Relaxed structures from a DFT study of gaseous HfH; name: hafnium monohydride

They can include metastable forms and fragments. An ion may have rearranged or come apart. Learned potentials proposed many of the starting structures.

The neutral form of HfH (1 H and 1 Hf atoms, doublet), relaxed in ωB97X-D3(BJ):
2
pbc="F F F"
Hf 0.005 -0.329 -0.861
H -0.005 0.329 0.861

The cation of HfH (1 H and 1 Hf atoms, charge +1, singlet), relaxed in ωB97X-D3(BJ):
2
pbc="F F F"
Hf 0.001 -0.31 -0.829
H -0.001 0.31 0.829

The anion of HfH (1 H and 1 Hf atoms, charge -1, triplet), relaxed in ωB97X-D3(BJ):
2
pbc="F F F"
Hf 0.004 -0.374 -0.915
H -0.004 0.374 0.915
